Relaxed structures from a DFT study of V6C5 (P3112)

They can include metastable forms and reference structures, such as a clean host or a free molecule. Learned potentials proposed many of the starting structures, and made any amorphous part.

A crystal (V6C5), relaxed in rev-vdW-DF2:
{"group": "P3_112", "cell": {"a": 5.077, "c": 14.296}, "sites": [["C", "3a", 0.1069, 0.5534, 0], ["C", "3a", 0.1107, 0.2214, "2/3"], ["C", "3a", 0.4509, 0.2254, 0], ["C", "3b", 0.1075, 0.5537, 0.5], ["C", "3b", 0.1123, 0.2247, "1/6"], ["V", "6c", 0.0848, 0.2228, 0.4155], ["V", "6c", 0.1363, 0.5553, 0.2518], ["V", "6c", 0.4206, 0.1989, 0.2566]]}
